Relaxed structures: Fm-3m NiSi2(111) on P63/mmc CrSb(10-10)

9 cells of NiSi2(111) on 5 of CrSb(10-10), with [2-31] along [2-423]; the film is strained by +3.5% and −1.8% in the plane and −0.4% along its normal. The learned potential PET-MAD placed the film on the substrate, for up to three pairs of terminations. DFT then relaxed up to 6 Å on each side of the interface, with the rest of the substrate held and the rest of the film rigid, and the same atoms of each slab alone.

The interface (40 Cr, 36 Ni, 40 Sb and 72 Si atoms), relaxed in r2SCAN+rVV10:
188
Lattice="-8.3219 5.5009 0 -4.1609 -11.0019 0 0 0 40.32" pbc="T T F"
Sb -4.161 -9.627 7.398
Sb -8.322 -4.126 7.398
Sb -4.161 -4.126 7.398
Sb -8.322 1.375 7.398
Sb -4.161 1.375 7.398
Cr -6.241 -8.251 8.6
Cr -10.402 -5.501 8.6
Cr -6.241 -5.501 8.6
Cr -2.081 -5.501 8.6
Cr -10.402 -2.75 8.6
Cr -6.241 -2.75 8.6
Cr -2.08 -2.751 8.6
Cr -6.241 0 8.6
Cr -2.08 0 8.6
Cr -6.241 2.751 8.6
Sb -8.322 -6.876 9.801
Sb -4.161 -6.876 9.801
Sb -8.322 -1.375 9.801
Sb -4.161 -1.375 9.801
Sb -8.322 4.126 9.801
Sb -10.402 -4.126 11.002
Sb -6.241 -4.126 11.002
Sb -2.08 -4.126 11.002
Sb -6.241 1.375 11.002
Sb -2.08 1.375 11.002
Cr -4.161 -8.251 12.203
Cr -8.322 -5.501 12.203
Cr -4.161 -5.501 12.203
Cr -8.322 -2.75 12.203
Cr -4.161 -2.751 12.203
Cr -8.322 0 12.203
Cr -4.161 0 12.203
Cr 0 0 12.203
Cr -8.322 2.75 12.203
Cr -4.161 2.751 12.203
Sb -6.241 -6.876 13.404
Sb -10.402 -1.375 13.404
Sb -6.241 -1.375 13.404
Sb -2.08 -1.375 13.404
Sb -6.241 4.126 13.404
Sb -4.161 -9.627 14.605
Sb -8.322 -4.126 14.605
Sb -4.161 -4.126 14.605
Sb -8.322 1.375 14.605
Sb -4.161 1.375 14.605
Cr -6.266 -8.264 15.776
Cr -10.386 -5.505 15.81
Cr -6.259 -5.498 15.8
Cr -10.375 -2.765 15.787
Cr -6.247 -2.748 15.797
Cr -2.068 -2.729 15.794
Cr -10.4 -0.001 15.793
Cr -6.229 0.018 15.811
Cr -2.072 0.002 15.82
Cr -6.227 2.774 15.799
Sb -4.172 -6.984 16.886
Sb -8.311 -1.366 17.005
Sb -4.176 -1.384 17.02
Sb -8.304 -6.885 17.081
Sb -8.303 4.144 17.052
Sb -6.163 -9.582 18.184
Sb -10.352 -4.107 18.193
Sb -6.325 -4.096 18.198
Sb -2.072 -4.092 18.167
Sb -6.162 1.486 18.186
Cr -4.23 -5.532 19.049
Cr -8.228 0.141 19.334
Cr -4.199 -2.783 19.446
Cr -4.106 0.13 19.391
Cr -4.173 -8.253 19.491
Cr -12.346 -5.459 19.507
Cr -8.391 -5.532 19.54
Cr -8.287 -2.738 19.513
Cr -8.286 2.734 19.488
Cr -8.168 -8.297 19.587
Sb -10.41 -1.181 20.192
Sb -2.127 -1.298 20.36
Sb -6.249 -1.217 20.549
Sb -6.205 -6.692 20.858
Sb -6.196 3.831 20.864
Si -4.326 -4.662 21.136
Si -9.566 -4.388 21.394
Si -7.339 1.318 21.487
Si -3.635 -9.438 21.854
Si -3.232 1.167 21.927
Si -7.896 -2.953 22.161
Si -4.361 -2.594 22.334
Si -9.009 3.367 22.327
Si -10.447 -0.15 22.506
Ni -5.248 2.061 22.738
Ni -5.6 -8.452 22.772
Ni -7.86 -5.25 22.873
Ni -10.138 -2.484 22.945
Ni -2.722 -1.052 22.927
Ni -7.445 4.915 22.976
Ni -6.303 -1.702 23.076
Ni -8.832 1.266 23.18
Ni -4.035 -4.772 23.264
Si -7.655 -7.533 23.548
Si -4.796 -0.085 23.58
Si -1.086 0.424 23.588
Si -3.896 -7.073 23.655
Si -6.14 -3.961 23.72
Si -8.401 -0.938 23.707
Si -9.912 -4.682 23.792
Si -2.446 -3.231 23.83
Si -7.116 2.755 23.807
Si -5.582 -8.391 25.098
Si -5.075 2.031 25.107
Si -11.557 -5.996 25.247
Si -7.829 -5.365 25.164
Si -10.174 -2.354 25.213
Si -2.771 -1.025 25.22
Si -6.437 -1.667 25.299
Si -4.163 -4.748 25.442
Si -8.783 1.361 25.399
Ni -7.563 -7.571 25.987
Ni -3.867 -7.02 26.041
Ni -4.765 -0.165 26.007
Ni -1.082 0.411 25.976
Ni -9.861 -4.55 26.071
Ni -6.2 -3.891 26.082
Ni -2.478 -3.226 26.119
Ni -8.509 -0.899 26.056
Ni -7.089 2.814 26.096
Si -3.574 -9.186 26.795
Si -9.568 -6.752 26.803
Si -5.898 -6.136 26.786
Si -2.197 -5.524 26.804
Si -8.215 -3.083 26.818
Si -4.514 -2.404 26.802
Si -0.798 -1.796 26.8
Si -6.804 0.591 26.798
Si -3.095 1.251 26.791
Si -7.583 -7.542 28.372
Si -3.884 -6.931 28.372
Si -9.895 -4.486 28.372
Si -6.196 -3.875 28.372
Si -2.497 -3.264 28.372
Si -8.508 -0.819 28.372
Si -4.809 -0.208 28.372
Si -1.11 0.404 28.372
Si -7.121 2.848 28.372
Ni -3.597 -9.144 29.113
Ni -9.607 -6.699 29.113
Ni -5.908 -6.088 29.113
Ni -2.21 -5.476 29.113
Ni -8.22 -3.031 29.113
Ni -4.521 -2.42 29.113
Ni -0.823 -1.809 29.113
Ni -6.833 0.636 29.113
Ni -3.134 1.247 29.113
Si -5.614 -8.304 29.897
Si -11.624 -5.859 29.897
Si -7.926 -5.248 29.897
Si -4.227 -4.637 29.897
Si -10.237 -2.192 29.897
Si -6.539 -1.581 29.897
Si -2.84 -0.969 29.897
Si -8.85 1.475 29.897
Si -5.151 2.087 29.897
Si -3.584 -9.163 31.473
Si -9.594 -6.718 31.473
Si -5.895 -6.107 31.473
Si -2.197 -5.496 31.473
Si -8.207 -3.051 31.473
Si -4.508 -2.44 31.473
Si -0.81 -1.828 31.473
Si -6.82 0.617 31.473
Si -3.121 1.228 31.473
Ni -5.607 -8.32 32.182
Ni -11.617 -5.875 32.182
Ni -7.919 -5.264 32.182
Ni -4.22 -4.652 32.182
Ni -10.23 -2.208 32.182
Ni -6.532 -1.596 32.182
Ni -2.833 -0.985 32.182
Ni -8.843 1.46 32.182
Ni -5.145 2.071 32.182
Si -7.624 -7.475 32.933
Si -3.926 -6.864 32.933
Si -9.936 -4.419 32.933
Si -6.237 -3.808 32.933
Si -2.539 -3.197 32.933
Si -8.549 -0.752 32.933
Si -4.85 -0.141 32.933
Si -1.152 0.471 32.933
Si -7.162 2.915 32.933

The strained slab of Fm-3m NiSi2(111) alone (36 Ni and 72 Si atoms), relaxed in r2SCAN+rVV10:
108
Lattice="-8.3219 5.5009 0 -4.1609 -11.0019 0 0 0 24" pbc="T T F"
Si -9.304 -6.846 6.688
Si -5.605 -6.235 6.688
Si -11.616 -3.79 6.688
Si -7.917 -3.179 6.688
Si -4.218 -2.567 6.688
Si -10.228 -0.122 6.688
Si -6.53 0.489 6.688
Si -2.831 1.1 6.688
Si -8.841 3.545 6.688
Ni -5.309 -8.459 7.403
Ni -11.319 -6.014 7.403
Ni -7.62 -5.403 7.403
Ni -3.922 -4.791 7.403
Ni -9.932 -2.346 7.403
Ni -6.234 -1.735 7.403
Ni -2.535 -1.124 7.403
Ni -8.545 1.321 7.403
Ni -4.846 1.932 7.403
Si -7.332 -7.617 8.093
Si -3.633 -7.006 8.093
Si -9.643 -4.561 8.093
Si -5.945 -3.95 8.093
Si -2.246 -3.339 8.093
Si -8.256 -0.894 8.093
Si -4.558 -0.283 8.093
Si -0.859 0.328 8.093
Si -6.869 2.773 8.093
Si -5.317 -8.46 9.678
Si -11.327 -6.015 9.678
Si -7.628 -5.404 9.678
Si -3.93 -4.793 9.678
Si -9.94 -2.348 9.678
Si -6.241 -1.737 9.678
Si -2.543 -1.126 9.678
Si -8.553 1.319 9.678
Si -4.854 1.931 9.678
Ni -7.336 -7.625 10.453
Ni -3.638 -7.014 10.452
Ni -9.648 -4.569 10.453
Ni -5.949 -3.958 10.452
Ni -2.251 -3.347 10.453
Ni -8.261 -0.902 10.452
Ni -4.562 -0.291 10.453
Ni -0.864 0.321 10.452
Ni -6.874 2.765 10.453
Si -9.36 -6.784 11.218
Si -5.661 -6.173 11.218
Si -11.672 -3.728 11.218
Si -7.973 -3.117 11.218
Si -4.274 -2.506 11.218
Si -10.285 -0.061 11.218
Si -6.586 0.55 11.218
Si -2.887 1.161 11.218
Si -8.898 3.606 11.218
Si -7.349 -7.61 12.783
Si -3.65 -6.999 12.783
Si -9.66 -4.554 12.783
Si -5.962 -3.943 12.783
Si -2.263 -3.332 12.783
Si -8.274 -0.887 12.783
Si -4.575 -0.275 12.783
Si -0.876 0.336 12.783
Si -6.886 2.781 12.783
Ni -9.373 -6.766 13.524
Ni -5.674 -6.155 13.524
Ni -11.684 -3.71 13.524
Ni -7.986 -3.099 13.524
Ni -4.287 -2.488 13.524
Ni -10.297 -0.043 13.524
Ni -6.599 0.568 13.524
Ni -2.9 1.179 13.524
Ni -8.91 3.624 13.524
Si -5.38 -8.372 14.308
Si -11.39 -5.927 14.308
Si -7.691 -5.316 14.308
Si -3.993 -4.704 14.308
Si -10.003 -2.26 14.308
Si -6.304 -1.648 14.308
Si -2.606 -1.037 14.308
Si -8.616 1.408 14.308
Si -4.917 2.019 14.308
Si -9.36 -6.786 15.884
Si -5.661 -6.175 15.884
Si -11.671 -3.73 15.884
Si -7.973 -3.118 15.884
Si -4.274 -2.507 15.884
Si -10.284 -0.062 15.884
Si -6.586 0.549 15.884
Si -2.887 1.16 15.884
Si -8.897 3.605 15.884
Ni -5.373 -8.387 16.593
Ni -11.383 -5.943 16.593
Ni -7.684 -5.331 16.593
Ni -3.986 -4.72 16.593
Ni -9.996 -2.275 16.593
Ni -6.298 -1.664 16.593
Ni -2.599 -1.053 16.593
Ni -8.609 1.392 16.593
Ni -4.911 2.003 16.593
Si -7.39 -7.543 17.344
Si -3.691 -6.932 17.344
Si -9.702 -4.487 17.344
Si -6.003 -3.876 17.344
Si -2.304 -3.265 17.344
Si -8.315 -0.82 17.344
Si -4.616 -0.208 17.344
Si -0.917 0.403 17.344
Si -6.928 2.848 17.344
